Relaxed point defects in Sc2Te3 (Fddd)

Each is one defect in a periodic cell, named by the atoms that it adds and removes. Nearby atoms may have rearranged, and its site needn't be the most stable one. Unless it was free, the lattice is the bulk crystal's, which may come from another functional.

One Te vacancy (Sc24Te35, charge +2), relaxed in r2SCAN:
59
Lattice="11.7421 0 0 5.8711 0 -12.4251 5.8711 12.4831 0" pbc="T T T"
Te 16.126 1.049 -11.395
Te 10.258 1.085 -11.398
Te 10.391 5.17 -11.407
Te 16.107 5.209 -11.371
Te 16.155 9.336 -11.377
Te 10.27 9.372 -11.38
Sc 19.083 9.362 -11.383
Sc 7.293 1.026 -11.335
Sc 13.259 5.436 -11.127
Te 13.223 3.151 -9.372
Te 19.081 11.499 -9.384
Te 7.344 3.144 -9.311
Sc 10.281 3.139 -9.309
Sc 16.152 3.121 -9.284
Sc 10.254 7.303 -9.314
Sc 16.194 7.291 -9.301
Te 19.1 7.278 -9.337
Te 13.216 11.435 -9.334
Sc 10.273 11.469 -9.349
Sc 16.152 11.452 -9.341
Te 13.23 7.407 -9.174
Sc 19.102 9.44 -7.361
Te 4.434 1.045 -7.253
Sc 7.356 1.049 -7.315
Te 10.279 1.022 -7.277
Te 10.294 5.228 -7.265
Te 10.265 9.372 -7.281
Te 16.195 9.387 -7.286
Sc 13.232 5.171 -7.236
Te 16.157 5.18 -7.228
Te 7.35 7.38 -5.251
Te 13.229 11.307 -5.292
Sc 10.306 7.303 -5.179
Sc 16.178 11.412 -5.174
Te 19.102 11.432 -5.158
Te 7.348 3.035 -5.05
Sc 4.419 3.094 -5.117
Te 13.235 3.117 -5.15
Te 13.227 7.244 -5.144
Sc 7.368 5.396 -3.386
Sc 7.331 0.745 -3.307
Te 10.213 1.036 -3.111
Sc 13.171 0.999 -3.125
Te 10.238 5.176 -3.122
Sc 13.19 5.202 -3.121
Sc 13.218 9.302 -3.082
Te 16.162 9.334 -3.115
Sc 7.341 9.39 -3.078
Te 10.283 9.363 -3.112
Te 4.424 1.065 -3.005
Te 4.467 5.126 -3.01
Te 13.037 3.095 -1.057
Te 7.344 7.143 -1.103
Sc 10.269 7.28 -1.072
Te 13.197 11.446 -1.075
Sc 16.131 11.422 -1.073
Sc 4.075 3.101 -0.99
Te 13.205 7.263 -1.045
Te 7.317 11.443 -1.043

One Sc vacancy (Sc23Te36, charge -3), relaxed in r2SCAN:
59
Lattice="11.7421 0 0 5.8711 0 -12.4251 5.8711 12.4831 0" pbc="T T T"
Sc 7.344 1.036 -11.373
Te 16.161 1.022 -11.366
Te 10.269 1.053 -11.365
Te 10.252 5.183 -11.365
Sc 13.181 5.177 -11.435
Te 16.13 5.22 -11.376
Te 16.163 9.338 -11.377
Te 10.299 9.378 -11.362
Sc 19.115 9.384 -11.434
Te 7.334 3.094 -9.301
Sc 10.259 3.125 -9.322
Te 13.203 3.124 -9.324
Sc 16.148 3.114 -9.318
Sc 10.275 7.273 -9.335
Te 13.208 7.28 -9.326
Sc 16.149 7.28 -9.32
Te 19.088 7.278 -9.329
Sc 10.296 11.44 -9.318
Sc 16.146 11.437 -9.319
Te 19.093 11.438 -9.324
Te 13.22 11.469 -9.301
Te 4.408 1.046 -7.272
Te 10.272 1.027 -7.274
Te 10.281 5.215 -7.27
Sc 13.212 5.207 -7.275
Te 16.115 5.18 -7.286
Te 10.269 9.339 -7.272
Te 16.179 9.377 -7.287
Sc 19.083 9.356 -7.276
Sc 7.341 1.043 -7.127
Te 13.217 3.149 -5.178
Te 7.276 3.166 -5.198
Te 7.362 7.304 -5.157
Te 13.187 7.26 -5.157
Te 13.272 11.406 -5.192
Te 19.07 11.414 -5.181
Sc 4.425 3.069 -5.098
Sc 10.275 7.279 -5.149
Sc 16.12 11.495 -5.094
Te 4.369 1.028 -3.107
Sc 13.212 1.036 -3.092
Te 10.311 1.05 -3.105
Sc 7.309 5.089 -3.117
Te 4.38 5.216 -3.113
Te 10.265 5.196 -3.114
Sc 13.197 5.19 -3.124
Te 16.165 9.343 -3.115
Sc 7.347 9.377 -3.125
Te 10.278 9.37 -3.116
Sc 13.234 9.469 -3.117
Sc 4.43 3.069 -1.125
Te 7.355 7.27 -1.092
Sc 10.27 7.284 -1.077
Te 13.185 7.294 -1.089
Sc 16.123 11.487 -1.125
Te 7.304 3.148 -1.033
Te 13.22 3.126 -1.034
Te 7.333 11.434 -1.029
Te 13.249 11.411 -1.035

One interstitial Te atom (Sc24Te37, charge -2), loosely relaxed in r2SCAN:
61
Lattice="11.7421 0 0 5.8711 0 -12.4251 5.8711 12.4831 0" pbc="T T T"
Te 16.664 9.727 -11.503
Sc 7.375 0.998 -11.364
Te 16.194 0.995 -11.385
Te 10.3 1.103 -11.368
Te 10.288 5.229 -11.366
Te 16.138 5.224 -11.365
Te 13.953 8.343 -11.417
Te 10.446 9.349 -11.352
Sc 13.212 5.542 -11.312
Sc 19.35 9.292 -11.331
Sc 15.942 7.507 -9.526
Te 13.208 3.15 -9.407
Te 7.338 3.083 -9.337
Sc 16.122 3.126 -9.322
Sc 10.292 3.157 -9.321
Te 19.061 7.248 -9.32
Sc 10.347 11.408 -9.334
Te 13.3 11.422 -9.327
Sc 16.288 11.511 -9.306
Te 19.215 11.454 -9.29
Sc 10.228 7.215 -9.225
Te 13.086 7.166 -8.717
Te 4.423 1.021 -7.298
Sc 7.344 0.982 -7.317
Te 10.282 1.049 -7.253
Te 16.115 5.154 -7.281
Sc 19.12 9.331 -7.302
Te 16.195 9.411 -7.308
Te 10.222 5.118 -7.197
Te 10.275 9.341 -7.22
Sc 13.199 4.944 -7.141
Te 7.322 2.991 -5.252
Te 7.362 7.241 -5.271
Sc 4.397 3.084 -5.201
Te 13.231 11.437 -5.155
Sc 16.148 11.441 -5.164
Te 19.065 11.431 -5.182
Te 13.201 3.022 -5.076
Sc 10.263 7.24 -5.122
Te 13.185 7.187 -5.066
Sc 7.409 4.982 -3.282
Te 4.369 5.125 -3.174
Sc 7.32 9.31 -3.22
Te 16.126 9.343 -3.164
Te 4.426 1.013 -3.108
Sc 7.364 1.019 -3.081
Te 10.302 1.023 -3.097
Sc 13.219 0.993 -3.057
Sc 13.195 5.156 -3.055
Sc 13.195 9.307 -3.085
Te 10.231 9.368 -3.121
Te 10.272 5.217 -3.033
Te 7.013 7.022 -1.526
Sc 4.442 3.121 -1.087
Te 7.344 3.122 -1.056
Te 7.366 11.422 -1.09
Te 13.321 11.412 -1.077
Sc 16.189 11.398 -1.061
Te 13.246 3.071 -1.014
Te 13.113 7.284 -1.037
Sc 10.041 7.41 -0.943

Te in place of one Sc atom (Sc23Te37, charge +1), loosely relaxed in r2SCAN:
60
Lattice="11.7421 0 0 5.8711 0 -12.4251 5.8711 12.4831 0" pbc="T T T"
Te 16.094 1.012 -11.356
Te 10.311 1.068 -11.351
Te 10.291 5.184 -11.383
Sc 13.211 5.219 -11.387
Te 16.138 5.198 -11.385
Sc 19.072 9.343 -11.394
Te 10.253 9.381 -11.383
Te 16.141 9.362 -11.388
Te 7.33 1.04 -11.251
Sc 16.142 7.282 -9.361
Te 7.344 3.135 -9.289
Te 13.212 3.116 -9.328
Sc 16.079 3.148 -9.289
Sc 10.347 3.156 -9.301
Sc 10.265 7.278 -9.346
Te 13.205 7.302 -9.345
Te 19.075 7.263 -9.338
Sc 10.197 11.409 -9.298
Te 13.2 11.428 -9.3
Sc 16.2 11.408 -9.289
Te 19.07 11.45 -9.33
Te 10.26 1.019 -7.265
Te 4.416 1.057 -7.267
Te 10.274 5.223 -7.272
Sc 13.208 5.234 -7.281
Te 16.138 5.205 -7.275
Te 10.256 9.341 -7.274
Sc 19.069 9.341 -7.278
Te 16.139 9.356 -7.274
Sc 7.34 1.032 -7.19
Sc 4.396 3.122 -5.163
Te 7.332 3.128 -5.175
Te 13.216 3.15 -5.19
Te 7.341 7.276 -5.19
Te 13.187 7.294 -5.188
Te 13.204 11.444 -5.167
Sc 16.141 11.445 -5.161
Te 19.062 11.416 -5.187
Sc 10.267 7.288 -5.143
Sc 13.203 5.228 -3.154
Sc 7.334 9.332 -3.151
Te 4.402 1.033 -3.129
Sc 13.197 1.034 -3.146
Sc 7.327 1.051 -3.124
Te 10.254 1.05 -3.127
Te 4.405 5.23 -3.135
Sc 7.336 5.209 -3.104
Te 10.272 5.197 -3.113
Te 16.126 9.334 -3.141
Te 10.259 9.372 -3.109
Sc 13.197 9.357 -3.102
Sc 4.418 3.147 -1.117
Te 7.34 3.133 -1.06
Te 13.247 3.121 -1.113
Te 7.339 7.277 -1.062
Sc 10.266 7.282 -1.072
Te 13.192 7.287 -1.06
Te 7.286 11.444 -1.11
Te 13.196 11.435 -1.064
Sc 16.118 11.414 -1.123

Te in place of one Sc atom (Sc23Te37, charge -1), relaxed in r2SCAN:
60
Lattice="11.7421 0 0 5.8711 0 -12.4251 5.8711 12.4831 0" pbc="T T T"
Te 10.324 1.032 -11.384
Te 16.183 1.027 -11.39
Sc 7.374 1.054 -11.373
Te 10.294 5.163 -11.392
Te 10.26 9.35 -11.375
Te 16.152 9.35 -11.361
Te 16.161 5.282 -11.331
Sc 19.084 9.308 -11.306
Sc 13.185 5.35 -11.242
Te 7.362 3.11 -9.263
Sc 10.307 3.136 -9.339
Te 13.227 3.147 -9.303
Sc 16.176 3.135 -9.349
Sc 10.256 7.238 -9.326
Te 19.075 7.24 -9.265
Sc 16.145 7.311 -9.291
Sc 10.288 11.425 -9.346
Te 13.226 11.42 -9.346
Sc 16.164 11.429 -9.303
Te 19.094 11.444 -9.307
Te 13.204 7.37 -9.204
Te 4.412 1.054 -7.35
Sc 7.349 0.96 -7.25
Te 10.26 1.024 -7.277
Te 16.134 5.182 -7.261
Te 10.267 9.338 -7.278
Te 16.173 9.375 -7.256
Sc 19.075 9.37 -7.26
Te 10.273 5.203 -7.247
Sc 13.204 5.203 -7.241
Sc 4.31 3.104 -5.22
Te 7.368 7.289 -5.157
Sc 10.294 7.303 -5.15
Te 13.234 11.374 -5.227
Te 19.007 11.425 -5.175
Te 13.134 3.158 -5.145
Te 13.225 7.244 -5.134
Sc 16.084 11.454 -5.114
Te 7.225 3.063 -5.046
Te 4.058 0.762 -3.534
Te 10.192 1.012 -3.097
Sc 12.998 1.066 -3.057
Te 4.44 5.107 -3.1
Te 10.303 5.229 -3.105
Sc 13.231 5.191 -3.071
Te 16.154 9.325 -3.105
Sc 7.328 9.387 -3.127
Te 10.28 9.375 -3.104
Sc 13.224 9.39 -3.146
Sc 7.383 5.289 -3.04
Te 6.73 1.289 -2.702
Sc 4.666 2.861 -1.262
Sc 10.288 7.308 -1.05
Te 13.207 7.308 -1.054
Sc 16.146 11.436 -1.08
Te 13.375 3.101 -1.027
Te 7.35 7.351 -1.022
Te 13.223 11.334 -0.979
Te 7.321 11.45 -1.037
Te 7.645 3.432 -0.864

Te in place of one Sc atom (Sc23Te37, charge -3), loosely relaxed in r2SCAN:
60
Lattice="11.7421 0 0 5.8711 0 -12.4251 5.8711 12.4831 0" pbc="T T T"
Sc 7.402 1.025 -11.379
Te 16.215 1.043 -11.396
Sc 19.147 9.303 -11.367
Te 10.333 1.076 -11.322
Te 10.298 5.27 -11.274
Sc 13.217 5.329 -11.283
Te 16.172 5.262 -11.343
Te 16.196 9.317 -11.343
Te 10.333 9.356 -11.331
Te 7.384 3.119 -9.377
Sc 10.299 3.135 -9.274
Te 13.236 3.17 -9.292
Sc 16.193 3.171 -9.349
Te 19.126 7.224 -9.282
Sc 16.179 7.271 -9.257
Sc 16.175 11.443 -9.313
Te 19.119 11.419 -9.321
Sc 10.331 11.472 -9.335
Te 13.251 11.469 -9.315
Sc 10.313 7.341 -9.23
Te 13.25 7.37 -9.212
Te 4.448 1.12 -7.395
Te 10.276 1.024 -7.256
Sc 19.074 9.326 -7.297
Te 16.169 9.375 -7.273
Sc 7.361 1.092 -7.178
Te 10.338 5.236 -7.224
Sc 13.271 5.221 -7.221
Te 16.153 5.164 -7.248
Te 10.263 9.404 -7.21
Te 7.378 3.318 -5.397
Te 13.286 3.138 -5.164
Te 7.405 7.308 -5.153
Te 18.856 11.35 -5.238
Te 13.182 11.378 -5.224
Sc 10.322 7.285 -5.126
Te 13.239 7.259 -5.114
Sc 15.977 11.472 -5.095
Sc 4.534 2.896 -4.923
Te 3.858 0.216 -3.992
Te 10.164 1.027 -3.087
Sc 12.985 0.992 -3.13
Sc 7.389 5.142 -3.146
Te 4.443 5.221 -3.102
Te 10.329 5.183 -3.109
Sc 13.264 5.163 -3.118
Sc 7.323 9.348 -3.111
Te 10.283 9.299 -3.053
Te 16.146 9.333 -3.099
Sc 13.233 9.443 -3.091
Te 5.813 1.452 -2.597
Te 13.4 3.034 -1.11
Te 7.374 7.291 -1.082
Te 13.208 7.254 -1.063
Sc 16.128 11.456 -1.081
Sc 10.303 7.253 -1.043
Te 7.332 11.428 -1.049
Sc 4.587 3.28 -0.922
Te 7.557 3.375 -0.888
Te 13.287 11.303 -0.94

Te in place of one Sc atom (Sc23Te37, charge -2, atomic moments summing to 0.6 μB), loosely relaxed in r2SCAN:
60
Lattice="11.7421 0 0 5.8711 0 -12.4251 5.8711 12.4831 0" pbc="T T T"
Sc 7.405 1.036 -11.385
Te 16.222 1.049 -11.403
Te 10.345 1.075 -11.363
Sc 19.141 9.316 -11.365
Te 10.308 5.257 -11.289
Sc 13.228 5.332 -11.265
Te 16.185 5.274 -11.331
Te 16.192 9.321 -11.343
Te 10.323 9.352 -11.346
Sc 16.2 3.167 -9.35
Sc 10.325 11.46 -9.355
Te 7.392 3.108 -9.312
Sc 10.314 3.13 -9.282
Te 13.241 3.165 -9.29
Te 19.123 7.225 -9.287
Sc 16.177 7.281 -9.256
Te 13.258 11.449 -9.345
Sc 16.192 11.433 -9.326
Te 19.122 11.427 -9.321
Sc 10.302 7.334 -9.242
Te 13.247 7.363 -9.2
Te 4.441 1.103 -7.416
Te 10.274 1.016 -7.266
Sc 19.084 9.325 -7.301
Te 16.183 9.383 -7.269
Sc 7.36 1 -7.219
Te 10.314 5.222 -7.231
Sc 13.256 5.213 -7.217
Te 16.152 5.157 -7.235
Te 10.268 9.395 -7.222
Te 13.201 3.149 -5.153
Te 7.287 3.184 -5.207
Te 7.385 7.283 -5.153
Te 13.202 11.353 -5.246
Te 18.896 11.356 -5.221
Sc 10.31 7.286 -5.131
Te 13.229 7.253 -5.114
Sc 16.001 11.468 -5.096
Sc 4.399 2.972 -5.027
Te 3.898 0.27 -4.011
Te 10.173 1.033 -3.094
Sc 12.988 1.002 -3.118
Te 4.434 5.2 -3.101
Sc 7.387 5.229 -3.051
Te 10.312 5.194 -3.1
Sc 13.245 5.182 -3.1
Sc 7.316 9.347 -3.108
Te 10.274 9.312 -3.062
Te 16.143 9.334 -3.1
Sc 13.227 9.427 -3.09
Te 5.953 1.475 -2.715
Te 13.438 3.039 -1.101
Te 13.212 7.262 -1.056
Te 7.332 11.44 -1.053
Sc 16.124 11.461 -1.085
Te 7.369 7.332 -1.033
Sc 10.308 7.268 -1.037
Te 13.269 11.313 -0.954
Sc 4.638 3.266 -0.932
Te 7.59 3.388 -0.866

Sc in place of one Te atom (Sc25Te35, charge +1), loosely relaxed in r2SCAN:
60
Lattice="11.7421 0 0 5.8711 0 -12.4251 5.8711 12.4831 0" pbc="T T T"
Sc 19.085 9.417 -11.454
Sc 7.338 1.032 -11.37
Te 10.227 1.041 -11.368
Te 16.169 0.971 -11.419
Sc 13.23 5.154 -11.359
Te 10.273 9.35 -11.398
Te 16.167 9.339 -11.4
Te 16.286 5.126 -11.252
Te 10.245 5.154 -11.336
Sc 15.869 2.857 -9.335
Sc 10.206 3.069 -9.303
Te 13.063 3.052 -9.308
Te 13.246 7.239 -9.315
Sc 10.352 7.293 -9.325
Sc 16.163 7.364 -9.315
Te 19.125 7.385 -9.311
Sc 10.281 11.396 -9.329
Sc 16.146 11.438 -9.32
Te 19.095 11.424 -9.329
Te 13.216 11.462 -9.339
Sc 6.739 4.595 -9.226
Te 16.231 5.062 -7.375
Sc 7.334 1.036 -7.304
Te 10.23 1.012 -7.265
Te 10.2 5.201 -7.299
Sc 13.192 5.15 -7.275
Te 10.297 9.335 -7.258
Te 16.183 9.379 -7.25
Te 4.438 0.962 -7.225
Sc 19.111 9.425 -7.192
Te 7.343 3.118 -5.231
Te 13.242 3.116 -5.167
Te 13.21 7.219 -5.197
Te 7.351 7.292 -5.153
Te 13.238 11.466 -5.194
Sc 4.422 3.075 -5.129
Sc 10.284 7.26 -5.147
Sc 16.163 11.449 -5.147
Te 19.095 11.437 -5.118
Te 4.426 1.013 -3.096
Te 10.294 1.049 -3.108
Sc 13.216 1.043 -3.08
Sc 7.368 1.05 -3.149
Te 4.424 5.183 -3.116
Sc 7.364 5.183 -3.106
Te 10.299 5.167 -3.102
Sc 13.231 5.181 -3.118
Sc 7.373 9.337 -3.081
Te 10.299 9.341 -3.097
Sc 13.246 9.337 -3.147
Te 16.171 9.332 -3.13
Sc 4.417 3.099 -1.067
Te 7.349 3.116 -1.051
Sc 10.335 7.254 -1.074
Te 13.247 7.291 -1.071
Te 13.224 11.431 -1.106
Sc 16.156 11.404 -1.094
Te 13.233 3.117 -1.007
Te 7.396 7.212 -1.025
Te 7.34 11.464 -1.027

Sc in place of one Te atom (Sc25Te35, charge +5), relaxed in r2SCAN:
60
Lattice="11.7421 0 0 5.8711 0 -12.4251 5.8711 12.4831 0" pbc="T T T"
Sc 7.348 0.85 -11.65
Sc 19.072 9.351 -11.455
Te 16.214 1.007 -11.449
Te 10.211 1.058 -11.399
Te 10.247 5.124 -11.364
Sc 13.195 5.218 -11.421
Te 16.151 5.184 -11.393
Te 10.257 9.346 -11.425
Te 16.15 9.345 -11.435
Sc 15.95 3.053 -9.502
Sc 10.483 3.055 -9.411
Sc 10.312 7.318 -9.383
Sc 16.082 7.332 -9.408
Sc 10.258 11.407 -9.374
Sc 16.133 11.41 -9.354
Te 19.072 11.439 -9.4
Te 13.201 11.505 -9.406
Te 13.216 3.093 -9.303
Te 13.197 7.249 -9.305
Te 19.069 7.172 -9.336
Te 4.503 1.122 -7.401
Te 16.207 5.103 -7.387
Te 10.164 1.051 -7.335
Te 10.216 5.157 -7.323
Te 10.259 9.332 -7.302
Te 16.159 9.354 -7.311
Sc 19.077 9.445 -7.347
Sc 13.222 5.217 -7.22
Sc 7.322 0.719 -7.119
Sc 7.331 5.376 -7.093
Te 7.349 3.102 -5.276
Te 13.22 3.112 -5.226
Te 13.228 7.234 -5.198
Te 7.326 7.297 -5.156
Sc 16.178 11.408 -5.186
Te 19.097 11.411 -5.206
Sc 4.38 3.064 -5.134
Sc 10.336 7.308 -5.13
Te 13.217 11.347 -5.101
Te 4.428 0.988 -3.158
Te 10.273 1.016 -3.157
Sc 13.204 1.031 -3.182
Te 4.416 5.184 -3.153
Te 10.273 5.174 -3.155
Te 16.151 9.309 -3.163
Sc 7.362 0.982 -3.073
Sc 13.213 5.154 -3.121
Te 10.264 9.348 -3.131
Sc 13.221 9.255 -3.058
Sc 7.322 9.375 -3.114
Sc 7.346 5.144 -3.016
Sc 4.398 3.093 -1.124
Te 7.342 3.077 -1.057
Te 13.204 3.067 -1.062
Sc 10.273 7.247 -1.1
Te 7.33 7.26 -1.072
Te 7.347 11.374 -1.137
Te 13.203 11.398 -1.074
Sc 16.12 11.392 -1.132
Te 13.202 7.212 -1.028

Sc in place of one Te atom (Sc25Te35, charge +2, atomic moments summing to 0.7 μB), loosely relaxed in r2SCAN:
60
Lattice="11.7421 0 0 5.8711 0 -12.4251 5.8711 12.4831 0" pbc="T T T"
Sc 19.087 9.42 -11.456
Sc 7.336 1.015 -11.381
Te 10.225 1.05 -11.365
Te 16.169 0.976 -11.408
Sc 13.216 5.152 -11.369
Te 10.273 9.349 -11.393
Te 16.16 9.346 -11.398
Te 10.229 5.149 -11.337
Te 16.296 5.139 -11.263
Sc 15.897 2.88 -9.339
Sc 10.224 3.068 -9.31
Te 13.087 3.066 -9.309
Te 13.241 7.23 -9.32
Sc 10.346 7.289 -9.329
Sc 16.134 7.377 -9.318
Te 19.109 7.368 -9.318
Sc 10.281 11.394 -9.332
Sc 16.145 11.443 -9.318
Te 19.09 11.423 -9.326
Te 13.218 11.462 -9.33
Sc 6.785 4.541 -9.235
Te 16.244 5.081 -7.36
Sc 7.345 1.018 -7.281
Te 10.24 1.02 -7.267
Te 10.193 5.192 -7.304
Sc 13.18 5.156 -7.268
Te 10.289 9.325 -7.264
Te 16.176 9.376 -7.252
Te 4.446 0.979 -7.24
Sc 19.105 9.43 -7.186
Te 7.345 3.12 -5.229
Te 13.247 3.116 -5.167
Te 13.21 7.221 -5.203
Te 7.352 7.292 -5.155
Te 13.241 11.456 -5.189
Sc 4.426 3.066 -5.119
Sc 10.278 7.259 -5.145
Sc 16.165 11.449 -5.141
Te 19.099 11.442 -5.117
Te 4.426 1.009 -3.088
Te 10.291 1.049 -3.105
Sc 13.213 1.047 -3.073
Sc 7.365 1.051 -3.149
Te 4.425 5.183 -3.121
Sc 7.363 5.184 -3.101
Te 10.298 5.171 -3.101
Sc 13.235 5.183 -3.117
Sc 7.367 9.337 -3.086
Te 10.298 9.341 -3.107
Sc 13.247 9.336 -3.142
Te 16.169 9.328 -3.13
Sc 4.415 3.102 -1.07
Te 7.35 3.119 -1.053
Sc 10.328 7.263 -1.085
Te 13.238 7.288 -1.065
Te 13.222 11.432 -1.108
Sc 16.156 11.405 -1.097
Te 13.231 3.118 -1.002
Te 7.394 7.22 -1.02
Te 7.339 11.455 -1.033

One interstitial Sc atom (Sc49Te72, charge +3), relaxed in r2SCAN:
121
Lattice="5.8711 8.3221 -12.4251 5.8711 -8.3221 -12.4251 -11.7421 -4.161 -12.4251" pbc="T T T"
Sc -1.413 -5.235 -34.128
Te -1.453 -3.098 -32.126
Sc 1.479 -3.117 -32.111
Te 1.473 -5.188 -30.019
Te 1.462 -1.054 -30.012
Sc -1.46 -1.044 -29.987
Te -1.466 -7.272 -27.961
Te -1.469 -3.135 -27.96
Sc 1.46 -3.13 -27.962
Te 4.406 -3.111 -27.962
Sc -4.387 1.012 -27.952
Te -1.468 1.048 -27.954
Sc -4.393 -7.27 -27.946
Sc -4.401 -3.122 -27.95
Te -4.392 -9.375 -25.899
Te -4.409 -5.186 -25.902
Te 1.475 -5.215 -25.906
Te -4.402 -1.058 -25.902
Sc -1.48 -1.055 -25.921
Te 1.456 -1.025 -25.908
Te 7.338 -1.028 -25.887
Te -4.411 3.135 -25.895
Sc -4.329 -11.422 -23.809
Te -1.452 -7.293 -23.804
Sc 1.467 -7.283 -23.801
Sc 7.334 -3.193 -23.779
Sc -4.407 -3.125 -23.783
Te -1.487 -3.107 -23.801
Te 4.421 -3.145 -23.793
Te -1.479 1.023 -23.808
Sc 1.393 1.018 -23.825
Te 4.421 1.048 -23.802
Sc 7.341 1.04 -23.824
Te -4.381 -9.354 -21.755
Sc -1.472 -5.198 -21.753
Te 1.463 -5.19 -21.753
Te 1.448 -1.051 -21.768
Te 7.328 -1.017 -21.755
Te -4.403 3.131 -21.764
Te 1.468 3.115 -21.78
Sc -7.255 -9.306 -21.692
Sc -1.436 -9.346 -21.74
Sc -7.316 -5.178 -21.741
Te -4.401 -5.212 -21.743
Sc 4.381 -5.22 -21.747
Sc -1.508 -1.053 -21.745
Sc 4.33 -1.099 -21.706
Sc -7.331 -1.05 -21.742
Te -4.413 -1.026 -21.743
Sc -1.469 3.123 -21.738
Sc 4.354 3.157 -21.711
Te -7.348 -7.277 -19.667
Te -1.46 -7.265 -19.696
Sc 1.461 -7.282 -19.736
Te -7.33 -3.103 -19.684
Sc -4.404 -3.124 -19.7
Te -1.478 -3.129 -19.696
Te 4.42 -3.121 -19.67
Te -7.354 1.027 -19.68
Sc 1.452 1.036 -19.727
Te 4.378 1.015 -19.708
Te -1.466 1.055 -19.695
Te -1.47 5.187 -19.694
Sc 7.341 -3.167 -19.622
Te 1.465 -9.359 -17.602
Te -4.394 -5.184 -17.591
Sc -1.477 -5.193 -17.596
Te 1.463 -5.202 -17.606
Te 7.351 -5.198 -17.572
Te 7.334 -1.052 -17.59
Sc -7.319 -1.047 -17.563
Te -4.405 -1.048 -17.593
Te 1.474 -1.019 -17.604
Sc 4.414 -1.032 -17.565
Sc -1.486 3.119 -17.588
Te 1.456 3.101 -17.604
Te 7.347 3.129 -17.593
Sc 1.461 -7.275 -15.626
Sc 1.485 -3.073 -15.593
Sc 1.44 5.155 -15.589
Sc -4.408 -7.283 -15.546
Te -1.461 -7.273 -15.537
Te 4.398 -7.289 -15.531
Sc -10.263 -3.118 -15.516
Te -7.339 -3.131 -15.528
Sc -4.415 -3.106 -15.547
Te -1.45 -3.106 -15.54
Te 4.4 -3.125 -15.525
Sc -4.402 1.041 -15.533
Te -1.467 1.033 -15.542
Sc 1.46 1.041 -15.536
Te 4.402 1.05 -15.531
Te 4.387 5.192 -15.535
Te -4.394 -5.22 -13.478
Sc -1.507 -5.162 -13.532
Te 1.471 -5.21 -13.463
Te 1.475 -1.063 -13.494
Sc -7.321 -1.021 -13.492
Te -4.405 -1.028 -13.482
Sc 4.415 -1.029 -13.485
Sc -1.483 3.112 -13.5
Te 1.457 3.144 -13.491
Sc 4.439 7.243 -13.524
Te 4.39 -7.288 -11.37
Te -7.33 -3.102 -11.376
Te -1.446 -3.143 -11.374
Te 4.385 -3.099 -11.359
Sc 1.475 -3.046 -11.352
Te 4.406 1.034 -11.374
Te -1.474 1.052 -11.378
Te 4.382 5.224 -11.366
Te 1.482 -5.225 -9.331
Te -4.394 -1.059 -9.33
Sc -1.473 -1.029 -9.328
Te 1.473 -1.041 -9.291
Te 1.459 3.124 -9.292
Te -1.447 -3.108 -7.258
Te -1.484 1.02 -7.266
Sc 1.476 -3.077 -7.199
Sc -1.483 -1.036 -5.153
Te 1.453 -1.052 -5.148
